Relaxed crystal structures

SrCd3Ge (I4mm), relaxed in r2SCAN:
{"group": "I4mm", "cell": {"a": 4.499, "c": 12.266}, "sites": [["Sr", "2a", 0, 0, 0], ["Ge", "2a", 0, 0, 0.5967], ["Cd", "2a", 0, 0, 0.3803], ["Cd", "4b", 0, 0.5, 0.2332]]}

SrIn3Ge (I4mm), relaxed in r2SCAN:
{"group": "I4mm", "cell": {"a": 4.968, "c": 11.235}, "sites": [["Sr", "2a", 0, 0, 0], ["Ge", "2a", 0, 0, 0.6173], ["In", "2a", 0, 0, 0.3801], ["In", "4b", 0, 0.5, 0.2401]]}

SrHg3Ge (I4mm), relaxed in r2SCAN:
{"group": "I4mm", "cell": {"a": 4.641, "c": 11.869}, "sites": [["Sr", "2a", 0, 0, 0], ["Ge", "2a", 0, 0, 0.6111], ["Hg", "2a", 0, 0, 0.3913], ["Hg", "4b", 0, 0.5, 0.2429]]}

SrHg3Ge (P4/mmm), relaxed in r2SCAN:
{"group": "P4/mmm", "cell": {"a": 4.611, "c": 12.127}, "sites": [["Sr", "1a", 0, 0, 0], ["Sr", "1d", 0.5, 0.5, 0.5], ["Ge", "2h", 0.5, 0.5, 0.1005], ["Hg", "4i", 0, 0.5, 0.239], ["Hg", "2g", 0, 0, 0.3853]]}

SrNi4Ge4 (I4/m), relaxed in r2SCAN:
{"group": "I4/m", "cell": {"a": 8.032, "c": 4.488}, "sites": [["Sr", "2b", 0, 0, 0.5], ["Ni", "8h", 0.3927, 0.1159, 0], ["Ge", "8h", 0.1571, 0.2962, 0]]}

SrPt4Ge4 (I4/m), relaxed in r2SCAN:
{"group": "I4/m", "cell": {"a": 8.459, "c": 4.96}, "sites": [["Sr", "2b", 0, 0, 0.5], ["Pt", "8h", 0.392, 0.1329, 0], ["Ge", "8h", 0.1558, 0.3034, 0]]}

SrCd4Ge3 (P4/mmm), relaxed in r2SCAN:
{"group": "P4/mmm", "cell": {"a": 4.635, "c": 8.821}, "sites": [["Sr", "1a", 0, 0, 0], ["Cd", "4i", 0, 0.5, 0.3162], ["Ge", "2h", 0.5, 0.5, 0.141], ["Ge", "1b", 0, 0, 0.5]]}

SrHg3Ge (P4/nmm), relaxed in r2SCAN:
{"group": "P4/nmm", "origin": 2, "cell": {"a": 4.632, "c": 11.981}, "sites": [["Sr", "2c", 0.25, 0.25, 0.2335], ["Hg", "2a", 0.75, 0.25, 0], ["Hg", "2b", 0.75, 0.25, 0.5], ["Hg", "2c", 0.25, 0.25, 0.6489], ["Ge", "2c", 0.25, 0.25, 0.8676]]}

SrMg3Ge (I4mm), relaxed in r2SCAN:
{"group": "I4mm", "cell": {"a": 4.505, "c": 12.802}, "sites": [["Sr", "2a", 0, 0, 0], ["Ge", "2a", 0, 0, 0.5912], ["Mg", "2a", 0, 0, 0.3812], ["Mg", "4b", 0, 0.5, 0.2195]]}
